Relaxed crystal structures

LiAgCrF6 (C2/c), relaxed in r2SCAN+U:
{"group": "C2/c", "cell": {"a": 5.133, "b": 8.718, "c": 9.607, "beta": 94.78}, "sites": [["Ag", "4a", 0, 0, 0], ["Li", "4e", 0, 0.3404, 0.25], ["Cr", "4e", 0, 0.6692, 0.25], ["F", "8f", 0.6201, 0.0126, 0.1408], ["F", "8f", 0.1783, 0.1803, 0.1391], ["F", "8f", 0.1547, 0.821, 0.1392]]}

NaAgCrF6 (C2/c), relaxed in r2SCAN+U:
{"group": "C2/c", "cell": {"a": 5.57, "b": 9.28, "c": 9.059, "beta": 92.78}, "sites": [["Ag", "4a", 0, 0, 0], ["Na", "4e", 0, 0.3371, 0.25], ["Cr", "4e", 0, 0.6721, 0.25], ["F", "8f", 0.6307, 0.0307, 0.1334], ["F", "8f", 0.2113, 0.1723, 0.1332], ["F", "8f", 0.1362, 0.8197, 0.1332]]}

AgCrF5 (C2/c), relaxed in r2SCAN+U:
{"group": "C2/c", "cell": {"a": 12.433, "b": 5.068, "c": 7.15, "beta": 119.51}, "sites": [["Cr", "4a", 0, 0, 0], ["Ag", "4d", 0.25, 0.25, 0.5], ["F", "4e", 0, 0.8624, 0.25], ["F", "8f", 0.9222, 0.3081, 1.0197], ["F", "8f", 0.1615, 0.1402, 0.1698]]}

CrRuF7 (P21/m), relaxed in r2SCAN+U:
{"group": "P2_1/m", "cell": {"a": 5.159, "b": 5.484, "c": 8.777, "beta": 107.32}, "sites": [["Cr", "2e", 0.3722, 0.25, 0.2269], ["Ru", "2e", 0.1395, 0.25, 0.7769], ["F", "2e", 0.1271, 0.25, -0.0028], ["F", "2e", 0.5972, 0.25, 0.4218], ["F", "2e", 0.1639, 0.25, 0.5773], ["F", "4f", 0.5762, 0.0003, 0.1569], ["F", "4f", 0.143, 0.0007, 0.2731]]}
